Relaxed point defects in BaLaAuS3 (Pnma)

Each is one defect in a periodic cell, named by the atoms that it adds and removes. Nearby atoms may have rearranged, and its site needn't be the most stable one. Unless it was free, the lattice is the bulk crystal's, which may come from another functional.

Ba in place of one Au atom (Au11Ba13La12S36, charge +1), loosely relaxed in r2SCAN:
72
Lattice="-12.3529 0 0 0 0 -12.773 0 -13.3379 0" pbc="T T T"
Ba -10.547 -12.266 -11.933
Ba -10.557 -7.79 -11.945
Ba -10.563 -3.345 -11.931
Au -4.621 -10.032 -11.705
Au -4.622 -5.609 -11.681
Au -4.61 -1.154 -11.668
S -7.449 -12.337 -11.534
S -7.465 -7.766 -11.522
S -7.486 -3.382 -11.51
S -1.283 -12.297 -11.393
S -1.293 -7.798 -11.398
S -1.283 -3.34 -11.349
S -10.419 -10.034 -9.853
La -7.521 -10.094 -9.802
S -10.627 -5.581 -9.671
La -7.411 -5.566 -9.722
S -10.534 -1.155 -9.726
La -7.381 -1.155 -9.692
La -1.552 -10.088 -9.645
La -1.401 -5.558 -9.555
S -4.436 -10.027 -9.404
S -4.412 -5.621 -9.379
S -4.323 -1.16 -9.379
La -1.196 -1.121 -9.425
S -7.44 -12.257 -7.822
S -7.597 -7.841 -7.772
S -7.429 -3.392 -7.806
S -1.286 -12.138 -7.691
S -1.455 -7.864 -7.718
S -1.262 -3.423 -7.643
Ba -10.775 -8.207 -7.514
Au -10.937 -5.013 -7.424
Au -10.822 -1.186 -7.442
Ba -4.374 -12.276 -7.195
Ba -4.479 -7.831 -7.171
Ba -4.363 -3.367 -7.187
Ba -7.934 -5.532 -5.476
Ba -7.968 -1.153 -5.537
Au -1.484 -12.196 -5.39
Ba -7.882 -10.135 -5.446
Au -1.528 -7.859 -5.394
Au -1.519 -3.361 -5.348
S -11.011 -5.586 -5.159
S -11.044 -1.125 -5.152
S -10.911 -9.972 -5.045
S -4.86 -10.04 -4.9
S -4.892 -5.591 -4.917
S -4.906 -1.154 -4.922
S -7.964 -12.317 -3.325
La -11.112 -12.212 -3.344
S -7.941 -7.802 -3.338
La -11.13 -3.33 -3.329
S -7.987 -3.334 -3.316
La -11.031 -7.836 -3.249
S -1.792 -12.269 -3.104
S -1.766 -7.797 -3.101
S -1.825 -3.347 -3.069
La -4.928 -12.286 -3.024
La -4.932 -7.803 -3.022
La -4.958 -3.354 -3.016
S -11.077 -1.137 -1.454
S -11.065 -10.029 -1.384
S -11.064 -5.536 -1.436
S -4.846 -10.038 -1.222
S -4.844 -5.587 -1.202
S -4.857 -1.145 -1.19
Au -7.677 -12.346 -1.047
Au -7.685 -7.78 -1.046
Au -7.7 -3.357 -1.032
Ba -1.769 -10.035 -0.949
Ba -1.771 -5.574 -0.913
Ba -1.778 -1.14 -0.878

La in place of one S atom (Au12Ba12La13S35, charge +1), loosely relaxed in r2SCAN:
72
Lattice="-12.3529 0 0 0 0 -12.773 0 -13.3379 0" pbc="T T T"
Ba -10.547 -12.223 -11.904
Ba -10.589 -3.297 -11.876
Au -4.756 -10.03 -11.774
Ba -10.566 -7.8 -11.814
Au -4.667 -1.169 -11.765
Au -4.658 -5.527 -11.743
S -7.473 -12.316 -11.617
S -7.495 -7.739 -11.601
S -7.504 -3.346 -11.581
S -1.247 -12.296 -11.304
S -1.292 -3.388 -11.265
S -1.253 -7.788 -11.239
La -7.481 -10.035 -9.833
La -7.416 -5.538 -9.766
La -7.41 -1.152 -9.758
S -10.482 -10.044 -9.71
S -10.521 -5.492 -9.715
S -10.557 -1.114 -9.697
S -4.478 -10.026 -9.49
S -4.336 -5.511 -9.464
S -4.364 -1.205 -9.486
La -0.944 -10.1 -9.436
La -1.214 -5.603 -9.366
La -1.244 -1.129 -9.401
S -7.529 -12.267 -7.896
S -7.55 -7.791 -7.895
S -7.436 -3.35 -7.849
S -1.302 -3.366 -7.573
S -1.5 -12.187 -7.549
S -1.526 -8.067 -7.484
Ba -4.501 -12.305 -7.393
Ba -4.533 -7.75 -7.399
Au -10.765 -5.287 -7.44
Au -10.853 -1.197 -7.415
Ba -4.371 -3.34 -7.235
Au -11.755 -12.048 -6.213
Au -12.238 -7.275 -6.01
Ba -8.031 -10.048 -5.721
Ba -7.905 -5.574 -5.585
Ba -7.981 -1.137 -5.567
Au -11.112 -9.658 -5.327
Au -1.539 -3.375 -5.277
S -4.685 -10.027 -5.098
La -1.713 -10.02 -5.108
S -10.963 -5.438 -5.098
S -11.051 -1.248 -5.106
S -4.874 -5.584 -4.99
S -4.923 -1.114 -4.978
S -7.991 -12.157 -3.436
S -7.891 -7.874 -3.434
S -8.002 -3.368 -3.384
La -10.993 -12.285 -3.258
La -11.12 -3.309 -3.216
La -4.909 -12.276 -3.066
S -1.864 -12.078 -3.122
S -1.908 -7.963 -3.099
La -4.849 -7.758 -3.059
La -4.928 -3.353 -3.094
La -10.77 -7.677 -3.047
S -1.826 -3.371 -2.989
S -11.106 -10 -1.442
S -11.114 -1.105 -1.392
S -4.932 -10.023 -1.306
S -4.893 -5.557 -1.265
S -11.111 -5.493 -1.318
S -4.887 -1.132 -1.287
Au -7.727 -12.24 -1.139
Au -7.715 -7.806 -1.122
Au -7.731 -3.359 -1.099
Ba -1.817 -1.085 -0.859
Ba -1.812 -5.64 -0.835
Ba -1.84 -10.019 -0.717

La in place of one S atom (Au12Ba12La13S35, charge +3), relaxed in r2SCAN:
72
Lattice="-12.3529 0 0 0 0 -12.773 0 -13.3379 0" pbc="T T T"
Ba -10.517 -7.68 -12.066
Ba -10.569 -12.15 -11.943
Ba -10.557 -3.259 -11.886
Au -4.58 -10.015 -11.659
Au -4.579 -5.54 -11.642
Au -4.603 -1.056 -11.635
S -7.517 -12.214 -11.481
S -7.47 -7.792 -11.512
S -7.479 -3.293 -11.497
S -1.28 -12.182 -11.412
S -1.203 -7.747 -11.397
S -1.263 -3.328 -11.34
S -10.492 -5.564 -9.766
La -7.285 -9.954 -9.74
La -7.35 -5.544 -9.723
La -7.394 -1.124 -9.713
La -1.597 -9.92 -9.641
La -1.495 -1.091 -9.631
S -10.564 -0.908 -9.56
La -1.169 -5.586 -9.452
Au -10.576 -9.818 -9.362
S -4.27 -5.536 -9.359
S -4.426 -10.053 -9.341
S -4.412 -1.015 -9.327
S -7.422 -7.797 -7.841
S -7.425 -3.304 -7.818
S -7.763 -12.191 -7.723
S -1.286 -12.134 -7.739
S -1.252 -7.881 -7.714
Au -11.48 -2.07 -7.652
S -1.234 -3.263 -7.58
Au -10.794 -5.399 -7.486
La -10.781 -12.247 -7.384
Ba -4.373 -3.328 -7.164
Ba -4.35 -7.723 -7.142
Ba -4.38 -12.215 -7.044
Ba -7.951 -5.54 -5.534
Au -1.385 -12.122 -5.412
Ba -7.873 -9.895 -5.447
Au -1.443 -7.824 -5.42
Ba -7.85 -1.199 -5.433
S -10.933 -0.969 -5.363
S -10.914 -10.253 -5.315
Au -1.554 -3.343 -5.296
S -11.036 -5.486 -5.196
S -4.851 -9.989 -4.868
S -4.901 -5.524 -4.883
S -4.845 -1.093 -4.86
La -11.14 -7.788 -3.457
La -11 -12.201 -3.256
S -7.935 -12.224 -3.307
S -7.996 -7.715 -3.312
S -8.01 -3.359 -3.297
La -11.105 -3.304 -3.345
S -1.715 -12.211 -3.134
S -1.761 -7.74 -3.14
La -4.967 -12.206 -2.957
La -4.961 -7.732 -2.995
La -4.953 -3.336 -2.956
S -1.808 -3.328 -3.025
S -11.023 -9.942 -1.469
S -11.059 -5.538 -1.523
S -11.037 -1.106 -1.417
S -4.82 -9.963 -1.167
S -4.856 -5.553 -1.156
S -4.844 -1.087 -1.15
Au -7.695 -12.233 -1.011
Ba -1.737 -9.965 -0.994
Au -7.665 -7.769 -1.036
Au -7.715 -3.32 -1.016
Ba -1.766 -5.55 -0.893
Ba -1.762 -1.073 -0.946

La in place of one S atom (Au12Ba12La13S35, charge +5), loosely relaxed in r2SCAN:
72
Lattice="-12.3529 0 0 0 0 -12.773 0 -13.3379 0" pbc="T T T"
Ba -10.565 -12.305 -12.093
Ba -10.487 -7.663 -12.116
Ba -10.514 -3.278 -11.937
Au -4.529 -10.04 -11.673
Au -4.548 -5.562 -11.653
Au -4.586 -1.063 -11.662
S -7.465 -7.803 -11.571
S -7.442 -3.288 -11.557
S -7.58 -12.157 -11.515
S -1.217 -12.136 -11.425
S -1.139 -7.781 -11.399
S -1.226 -3.299 -11.389
La -7.149 -9.926 -9.816
S -10.479 -5.565 -9.815
La -7.312 -5.533 -9.789
La -7.332 -1.127 -9.78
La -1.679 -9.936 -9.716
La -1.141 -5.5 -9.557
La -1.461 -1.096 -9.65
S -10.614 -0.937 -9.604
S -4.204 -5.583 -9.377
S -4.388 -0.999 -9.355
S -4.409 -10.076 -9.34
S -7.435 -7.815 -7.912
S -7.414 -3.298 -7.889
S -7.808 -12.156 -7.825
S -1.235 -12.119 -7.79
S -1.298 -7.787 -7.703
Au -11.451 -2.194 -7.668
S -1.249 -3.291 -7.622
Au -10.79 -5.379 -7.54
La -10.745 -12.425 -7.401
Ba -4.369 -3.344 -7.202
Ba -4.413 -7.725 -7.142
Ba -4.333 -12.251 -7.04
Au -12.111 -9.238 -6.784
Ba -7.939 -5.544 -5.596
Au -1.337 -12.147 -5.461
Ba -7.726 -9.903 -5.503
Ba -7.796 -1.215 -5.471
Au -1.561 -7.526 -5.365
S -10.899 -1.03 -5.42
S -10.722 -10.324 -5.347
S -11.038 -5.549 -5.252
Au -1.552 -3.369 -5.335
S -4.75 -10.002 -4.868
S -4.893 -5.543 -4.909
S -4.808 -1.099 -4.873
S -7.92 -12.218 -3.354
La -11.058 -7.753 -3.423
S -7.997 -7.729 -3.37
La -11.107 -3.357 -3.413
S -8.022 -3.38 -3.351
La -10.965 -12.281 -3.261
S -1.63 -12.23 -3.183
S -1.759 -7.673 -3.098
S -1.79 -3.345 -3.064
La -4.954 -12.225 -2.966
La -4.92 -7.72 -2.993
La -4.952 -3.35 -2.981
S -11.042 -5.554 -1.551
S -10.976 -9.988 -1.502
S -11.037 -1.151 -1.479
S -4.784 -9.981 -1.171
S -4.861 -5.55 -1.161
S -4.849 -1.099 -1.169
Au -7.697 -12.167 -1.054
Ba -1.688 -9.969 -1.058
Au -7.659 -7.805 -1.097
Au -7.704 -3.337 -1.072
Ba -1.774 -1.086 -0.993
Ba -1.768 -5.522 -0.894

La in place of one S atom (Au12Ba12La13S35, charge -1), loosely relaxed in r2SCAN:
72
Lattice="-12.3529 0 0 0 0 -12.773 0 -13.3379 0" pbc="T T T"
Ba -10.57 -12.2 -11.927
Ba -10.571 -7.806 -11.933
Ba -10.636 -3.333 -11.866
Au -4.819 -10.007 -11.789
Au -4.679 -5.517 -11.768
Au -4.676 -1.16 -11.767
S -7.504 -12.281 -11.575
S -7.503 -7.729 -11.574
S -7.542 -3.334 -11.549
S -1.278 -12.255 -11.36
S -1.277 -7.753 -11.361
S -1.34 -3.33 -11.321
S -10.519 -10 -9.768
La -7.573 -10.006 -9.784
S -10.586 -5.57 -9.71
La -7.482 -5.549 -9.74
S -10.587 -1.09 -9.705
La -7.479 -1.121 -9.741
S -4.582 -10.006 -9.502
La -0.993 -10.002 -9.485
S -4.428 -5.504 -9.483
S -4.422 -1.172 -9.482
La -1.271 -5.595 -9.438
La -1.269 -1.067 -9.436
S -7.578 -12.246 -7.853
S -7.58 -7.761 -7.855
S -7.474 -3.334 -7.843
S -1.558 -12.118 -7.697
S -1.561 -7.881 -7.705
S -1.34 -3.331 -7.637
Ba -4.535 -12.264 -7.406
Ba -4.54 -7.746 -7.405
Au -10.872 -5.522 -7.42
Au -10.87 -1.149 -7.415
Ba -4.395 -3.337 -7.263
Au -12.198 -12.282 -5.929
Au -12.195 -7.733 -5.946
Ba -7.901 -9.997 -5.594
Ba -7.968 -5.543 -5.563
Ba -7.961 -1.126 -5.562
Au -1.555 -3.334 -5.335
Au -10.894 -10.005 -5.146
S -4.644 -10.006 -5.085
La -1.672 -10.002 -5.113
S -11.013 -5.414 -5.107
S -10.998 -1.258 -5.104
S -4.896 -5.571 -5.014
S -4.891 -1.105 -5.013
S -7.885 -12.23 -3.4
S -7.894 -7.768 -3.398
S -7.969 -3.335 -3.362
La -10.914 -12.282 -3.22
La -10.941 -7.732 -3.22
La -11.099 -3.336 -3.223
La -4.86 -12.27 -3.059
S -1.941 -12.077 -3.075
S -1.932 -7.93 -3.07
La -4.869 -7.735 -3.055
La -4.917 -3.333 -3.131
S -1.823 -3.339 -3.043
S -11.159 -10.008 -1.382
S -4.966 -10.003 -1.32
S -11.085 -5.513 -1.335
S -4.872 -5.52 -1.29
S -11.093 -1.151 -1.332
S -4.88 -1.149 -1.288
Au -7.707 -12.257 -1.1
Au -7.708 -7.746 -1.099
Au -7.729 -3.333 -1.073
Ba -1.797 -5.6 -0.876
Ba -1.802 -1.066 -0.886
Ba -1.883 -10.006 -0.75

La in place of one S atom (Au12Ba12La13S35, charge +2, atomic moments summing to 0.5 μB), loosely relaxed in r2SCAN:
72
Lattice="-12.3529 0 0 0 0 -12.773 0 -13.3379 0" pbc="T T T"
Ba -10.526 -12.239 -11.876
Ba -10.572 -3.309 -11.926
Au -4.757 -10.024 -11.768
Ba -10.545 -7.778 -11.827
Au -4.635 -5.543 -11.731
Au -4.648 -1.159 -11.743
S -7.456 -12.312 -11.62
S -7.474 -7.735 -11.613
S -7.483 -3.352 -11.602
S -1.231 -12.292 -11.288
S -1.274 -3.371 -11.265
S -1.24 -7.772 -11.238
S -10.468 -10.029 -9.751
La -7.478 -10.027 -9.838
La -7.407 -5.537 -9.776
La -7.396 -1.158 -9.775
S -10.514 -5.479 -9.74
S -10.528 -1.16 -9.727
La -0.923 -10.079 -9.453
S -4.472 -10.019 -9.487
S -4.31 -5.508 -9.455
S -4.325 -1.203 -9.468
La -1.219 -5.558 -9.416
La -1.217 -1.129 -9.404
S -7.544 -12.268 -7.891
S -7.56 -7.787 -7.889
S -7.431 -3.35 -7.852
S -1.268 -3.364 -7.567
S -1.497 -12.104 -7.518
Au -10.723 -5.302 -7.468
Au -10.801 -1.216 -7.452
Ba -4.518 -12.299 -7.41
S -1.528 -8.152 -7.426
Ba -4.544 -7.743 -7.409
Ba -4.364 -3.342 -7.226
Au -11.908 -12.238 -6.138
Au -12.313 -7.215 -6.045
Ba -8.008 -10.04 -5.722
Ba -7.877 -5.577 -5.582
Ba -7.944 -1.127 -5.566
Au -11.178 -9.74 -5.383
Au -1.523 -3.362 -5.277
S -4.694 -10.032 -5.073
S -10.959 -5.53 -5.132
S -11.033 -1.098 -5.137
La -1.793 -10.042 -5.044
S -4.859 -5.586 -4.964
S -4.903 -1.109 -4.957
S -7.994 -12.14 -3.431
S -7.938 -7.885 -3.436
S -8.058 -3.361 -3.4
La -11.161 -3.29 -3.275
La -10.958 -12.237 -3.169
S -1.85 -12.082 -3.076
S -1.906 -7.967 -3.095
La -10.807 -7.717 -3.072
La -4.954 -3.35 -3.072
La -4.929 -12.29 -3.024
La -4.872 -7.749 -3.025
S -1.821 -3.351 -2.993
S -11.108 -9.984 -1.405
S -11.109 -5.497 -1.4
S -11.116 -1.11 -1.425
S -4.938 -10.02 -1.296
S -4.892 -1.138 -1.26
S -4.886 -5.557 -1.249
Au -7.736 -12.223 -1.134
Au -7.734 -7.815 -1.129
Au -7.744 -3.363 -1.119
Ba -1.81 -5.63 -0.848
Ba -1.823 -1.083 -0.842
Ba -1.86 -10.011 -0.705

La in place of one S atom (Au12Ba12La13S35, charge +4, atomic moments summing to 0.3 μB), loosely relaxed in r2SCAN:
72
Lattice="-12.3529 0 0 0 0 -12.773 0 -13.3379 0" pbc="T T T"
Ba -10.562 -12.248 -12.058
Ba -10.498 -7.695 -12.059
Ba -10.524 -3.28 -11.94
Au -4.515 -10.032 -11.665
Au -4.553 -5.555 -11.664
Au -4.604 -1.078 -11.673
S -7.461 -7.781 -11.557
S -7.554 -12.167 -11.51
S -7.452 -3.285 -11.548
S -1.231 -12.162 -11.427
S -1.168 -7.783 -11.409
S -1.237 -3.31 -11.413
La -7.142 -9.923 -9.808
S -10.484 -5.545 -9.8
La -7.327 -5.528 -9.766
La -7.375 -1.121 -9.759
La -1.491 -1.102 -9.665
La -1.542 -9.961 -9.646
La -1.167 -5.515 -9.575
S -10.587 -0.927 -9.606
S -4.227 -5.559 -9.383
S -4.414 -1.021 -9.368
S -4.353 -10.055 -9.34
S -7.395 -7.8 -7.897
S -7.415 -3.298 -7.864
S -7.798 -12.154 -7.81
S -1.319 -12.242 -7.753
S -1.261 -7.744 -7.728
Au -11.457 -2.136 -7.676
S -1.237 -3.286 -7.632
La -10.788 -12.325 -7.455
Au -10.791 -5.38 -7.522
Ba -4.367 -3.337 -7.195
Ba -4.384 -12.249 -7.07
Ba -4.363 -7.723 -7.143
Au -11.938 -9.257 -7.048
Ba -7.939 -5.55 -5.58
Ba -7.763 -9.899 -5.505
Ba -7.825 -1.2 -5.47
Au -1.384 -12.234 -5.431
Au -1.444 -7.668 -5.394
S -10.919 -0.983 -5.412
S -10.776 -10.264 -5.312
Au -1.541 -3.356 -5.344
S -11.029 -5.527 -5.23
S -4.775 -10.003 -4.88
S -4.893 -5.542 -4.907
S -4.827 -1.102 -4.881
La -11.07 -7.781 -3.429
S -7.99 -7.733 -3.357
La -11.103 -3.341 -3.394
La -10.994 -12.261 -3.282
S -7.924 -12.214 -3.347
S -8.016 -3.372 -3.345
S -1.664 -12.222 -3.151
S -1.755 -7.725 -3.124
S -1.79 -3.342 -3.073
La -4.954 -12.222 -2.974
La -4.924 -7.738 -3.002
La -4.955 -3.352 -2.991
S -10.982 -9.974 -1.485
S -11.035 -5.56 -1.531
S -11.031 -1.124 -1.458
S -4.792 -9.984 -1.167
S -4.851 -5.556 -1.174
S -4.846 -1.106 -1.184
Au -7.666 -7.784 -1.081
Au -7.706 -3.33 -1.065
Au -7.687 -12.174 -1.048
Ba -1.694 -9.975 -1.016
Ba -1.77 -1.091 -0.986
Ba -1.758 -5.545 -0.922

La in place of one Ba atom (Au12Ba11La13S36, charge +1), loosely relaxed in r2SCAN:
72
Lattice="-12.3529 0 0 0 0 -12.773 0 -13.3379 0" pbc="T T T"
La -10.624 -12.225 -11.901
Ba -10.556 -7.779 -11.889
Ba -10.554 -3.334 -11.889
Au -4.641 -10.006 -11.705
Au -4.626 -5.559 -11.699
Au -4.642 -1.11 -11.704
S -7.77 -12.229 -11.589
S -7.479 -7.783 -11.553
S -7.478 -3.337 -11.555
S -1.107 -12.228 -11.366
S -1.254 -7.782 -11.323
S -1.255 -3.326 -11.329
S -10.541 -10.156 -9.8
La -7.393 -1.118 -9.751
S -10.541 -0.955 -9.8
La -7.385 -10.005 -9.748
S -10.524 -5.555 -9.694
La -7.365 -5.556 -9.734
S -4.341 -10.022 -9.42
La -1.256 -9.986 -9.432
S -4.338 -5.56 -9.409
La -1.229 -5.547 -9.436
S -4.341 -1.098 -9.42
La -1.259 -1.127 -9.431
S -7.421 -12.231 -7.874
S -7.432 -7.797 -7.869
S -7.433 -3.317 -7.865
S -1.302 -12.225 -7.632
S -1.291 -7.786 -7.617
S -1.291 -3.32 -7.613
Au -10.832 -10.125 -7.491
Au -10.831 -0.988 -7.491
Au -10.838 -5.556 -7.408
Ba -4.375 -12.227 -7.205
Ba -4.37 -7.782 -7.214
Ba -4.37 -3.337 -7.214
Ba -7.965 -9.993 -5.586
Ba -7.969 -5.556 -5.568
Ba -7.967 -1.122 -5.581
Au -1.527 -12.228 -5.332
Au -1.496 -7.808 -5.316
Au -1.495 -3.309 -5.314
S -11.037 -9.985 -5.179
S -11.036 -1.135 -5.179
S -11.045 -5.56 -5.104
S -4.92 -9.996 -4.925
S -4.922 -5.559 -4.923
S -4.921 -1.12 -4.926
La -11.11 -12.228 -3.357
S -8.012 -12.224 -3.413
S -8.018 -7.787 -3.363
S -8.016 -3.324 -3.363
La -11.092 -7.779 -3.313
La -11.089 -3.339 -3.315
La -4.971 -12.227 -3.05
S -1.805 -12.229 -3.045
La -4.958 -7.781 -3.036
S -1.769 -7.803 -3.025
La -4.958 -3.334 -3.036
S -1.768 -3.318 -3.023
S -11.067 -5.558 -1.431
S -11.048 -10.151 -1.284
S -11.05 -0.965 -1.284
S -4.889 -10.015 -1.221
S -4.862 -5.557 -1.222
S -4.891 -1.098 -1.221
Au -7.888 -12.223 -1.116
Au -7.726 -7.781 -1.074
Au -7.725 -3.334 -1.075
Ba -1.801 -10.007 -0.853
Ba -1.784 -5.56 -0.851
Ba -1.804 -1.109 -0.854

La in place of one Au atom (Au11Ba12La13S36, charge +2), loosely relaxed in r2SCAN:
72
Lattice="-12.3529 0 0 0 0 -12.773 0 -13.3379 0" pbc="T T T"
Ba -10.578 -12.241 -11.864
Ba -10.586 -7.78 -11.863
Ba -10.527 -3.336 -11.866
Au -4.707 -10.011 -11.716
Au -4.585 -5.575 -11.675
Au -4.576 -1.097 -11.67
S -1.337 -12.278 -11.482
S -7.487 -12.218 -11.51
S -7.493 -7.796 -11.508
S -1.341 -7.721 -11.483
S -7.449 -3.34 -11.525
S -1.273 -3.316 -11.369
La -1.922 -9.998 -9.99
S -10.51 -10.008 -9.718
La -7.579 -10.011 -9.684
S -10.596 -5.576 -9.684
La -7.362 -5.556 -9.728
S -10.578 -1.096 -9.684
La -7.347 -1.113 -9.732
La -1.249 -5.506 -9.526
La -1.224 -1.134 -9.509
S -4.632 -10.011 -9.39
S -4.323 -5.607 -9.382
S -4.303 -1.062 -9.377
S -7.413 -3.334 -7.85
S -7.467 -12.225 -7.78
S -1.295 -11.945 -7.792
S -1.367 -7.978 -7.8
S -7.506 -7.796 -7.78
S -1.284 -3.327 -7.693
Au -10.875 -5.624 -7.402
Au -10.863 -1.085 -7.403
La -11.741 -9.913 -7.303
Ba -4.399 -12.245 -7.151
Ba -4.442 -7.766 -7.159
Ba -4.359 -3.338 -7.206
Ba -7.968 -5.528 -5.555
Ba -7.963 -1.145 -5.553
Au -1.405 -12.052 -5.461
Ba -7.761 -10.015 -5.466
Au -1.446 -7.894 -5.462
Au -1.474 -3.328 -5.397
S -11.041 -5.658 -5.105
S -11.034 -1.06 -5.106
S -10.711 -10.012 -4.851
S -4.774 -10.009 -4.868
S -4.899 -5.565 -4.919
S -4.893 -1.109 -4.917
S -7.909 -12.276 -3.323
S -7.905 -7.74 -3.324
La -11.103 -3.346 -3.346
S -7.987 -3.338 -3.337
La -10.936 -12.296 -3.167
S -1.679 -12.28 -3.189
S -1.684 -7.727 -3.182
La -10.922 -7.739 -3.145
S -1.781 -3.341 -3.121
La -4.954 -12.274 -3.001
La -4.946 -7.739 -3.005
La -4.986 -3.336 -3.025
S -11.032 -5.503 -1.376
S -11.034 -1.18 -1.382
S -11.02 -10.019 -1.318
S -4.807 -10.005 -1.232
S -4.837 -5.549 -1.194
S -4.838 -1.125 -1.188
Ba -1.726 -10.003 -1.107
Au -7.703 -12.256 -1.027
Au -7.704 -7.755 -1.026
Au -7.696 -3.336 -1.047
Ba -1.759 -1.142 -0.953
Ba -1.759 -5.523 -0.947

Au in place of one S atom (Au13Ba12La12S35, charge +1), relaxed in r2SCAN:
72
Lattice="-12.3529 0 0 0 0 -12.773 0 -13.3379 0" pbc="T T T"
Ba -10.553 -12.192 -11.905
Ba -10.548 -7.824 -11.857
Ba -10.526 -3.327 -11.912
Au -4.572 -9.981 -11.724
Au -4.611 -5.543 -11.707
Au -4.604 -1.074 -11.699
S -7.475 -12.217 -11.597
S -7.474 -7.764 -11.59
S -7.449 -3.319 -11.579
S -1.261 -12.22 -11.36
S -1.262 -7.772 -11.371
S -1.24 -3.354 -11.347
La -7.239 -9.988 -9.822
La -7.344 -5.537 -9.76
La -7.37 -1.105 -9.772
S -10.51 -5.566 -9.718
S -10.524 -1.083 -9.729
La -1.462 -9.96 -9.575
La -1.21 -1.17 -9.523
S -4.348 -9.991 -9.417
S -4.309 -5.562 -9.419
La -1.196 -5.563 -9.427
S -4.298 -1.061 -9.411
Au -10.575 -10.119 -9.255
S -7.447 -12.182 -7.913
S -7.41 -7.798 -7.914
S -7.405 -3.312 -7.88
S -1.325 -12.217 -7.653
S -1.287 -7.853 -7.667
S -1.282 -3.315 -7.642
Au -10.826 -5.532 -7.434
Au -10.837 -1.066 -7.444
Ba -4.433 -12.222 -7.19
Ba -4.359 -7.729 -7.179
Ba -4.356 -3.314 -7.229
Au -11.932 -10.895 -6.817
Ba -7.944 -9.975 -5.66
Ba -7.972 -5.536 -5.588
Ba -7.98 -1.1 -5.585
Au -1.475 -7.806 -5.363
Au -1.613 -12.334 -5.318
Au -1.5 -3.32 -5.343
S -10.871 -9.884 -5.066
S -11.045 -5.526 -5.135
S -11.052 -1.078 -5.143
S -4.911 -9.987 -4.937
S -4.921 -5.531 -4.938
S -4.927 -1.088 -4.944
S -7.999 -12.187 -3.41
S -7.981 -7.768 -3.401
S -8 -3.312 -3.388
La -11.046 -12.184 -3.324
La -11.053 -7.715 -3.268
La -11.094 -3.308 -3.314
S -1.776 -7.751 -3.081
S -1.799 -3.324 -3.059
S -1.833 -12.256 -3.042
La -4.964 -12.216 -3.04
La -4.96 -7.749 -3.049
La -4.955 -3.314 -3.046
S -11.043 -9.985 -1.392
S -11.051 -5.54 -1.382
S -11.059 -1.066 -1.42
S -4.839 -9.976 -1.232
S -4.859 -5.535 -1.229
S -4.864 -1.095 -1.22
Au -7.729 -12.2 -1.118
Au -7.728 -7.765 -1.109
Au -7.707 -3.312 -1.1
Ba -1.75 -9.989 -0.941
Ba -1.777 -5.548 -0.88
Ba -1.78 -1.123 -0.873

Au in place of one S atom (Au13Ba12La12S35, charge +3), relaxed in r2SCAN:
72
Lattice="-12.3529 0 0 0 0 -12.773 0 -13.3379 0" pbc="T T T"
Ba -10.571 -12.285 -12.072
Ba -10.542 -7.674 -12.035
Ba -10.543 -3.326 -11.948
Au -4.496 -9.977 -11.7
Au -4.612 -5.504 -11.68
Au -4.513 -0.979 -11.705
S -7.532 -12.135 -11.591
S -7.501 -7.705 -11.599
S -7.458 -3.36 -11.638
S -1.221 -12.147 -11.354
S -1.185 -7.821 -11.322
S -1.239 -3.357 -11.35
La -7.129 -1.179 -9.953
La -7.064 -9.871 -9.905
S -10.49 -5.562 -9.744
La -7.342 -5.512 -9.738
S -10.781 -1.082 -9.676
La -1.408 -1.151 -9.601
La -1.533 -9.963 -9.523
S -4.312 -9.995 -9.375
La -1.178 -5.552 -9.408
S -4.284 -5.523 -9.396
S -4.315 -0.967 -9.389
Au -9.434 -12.835 -8.623
S -7.432 -11.996 -7.862
S -7.382 -7.796 -7.944
S -7.386 -3.212 -7.945
S -1.253 -7.856 -7.655
S -1.359 -12.303 -7.628
S -1.262 -3.242 -7.639
Au -10.819 -5.493 -7.463
Au -11.145 -1.419 -7.359
Ba -4.351 -3.286 -7.185
Ba -4.431 -12.17 -7.078
Ba -4.335 -7.675 -7.138
Au -12.077 -10.957 -6.699
Ba -7.911 -9.861 -5.571
Ba -7.973 -5.49 -5.611
Ba -8.03 -1.074 -5.599
Au -1.468 -7.803 -5.356
Au -1.672 -12.529 -5.285
Au -1.527 -3.32 -5.339
S -11.055 -5.508 -5.17
S -10.873 -9.865 -5.12
S -11.103 -1.094 -5.082
S -4.89 -9.948 -4.902
S -4.931 -5.491 -4.927
S -4.973 -1.053 -4.929
S -8.009 -12.16 -3.414
S -7.996 -7.671 -3.397
S -8.029 -3.28 -3.43
La -11.061 -12.153 -3.349
La -11.095 -7.695 -3.325
La -11.111 -3.323 -3.329
S -1.787 -7.725 -3.078
S -1.836 -3.358 -3.06
La -4.977 -12.184 -3.013
S -1.843 -12.243 -3.025
La -4.944 -7.704 -3.033
La -4.974 -3.295 -3.036
S -11.012 -9.975 -1.399
S -11.078 -5.524 -1.401
S -11.031 -1.069 -1.438
S -4.829 -9.94 -1.19
S -4.891 -5.505 -1.2
Au -7.731 -3.303 -1.151
S -4.843 -1.063 -1.197
Au -7.721 -12.12 -1.124
Au -7.705 -7.694 -1.12
Ba -1.717 -9.973 -0.954
Ba -1.808 -5.554 -0.855
Ba -1.739 -1.145 -0.931
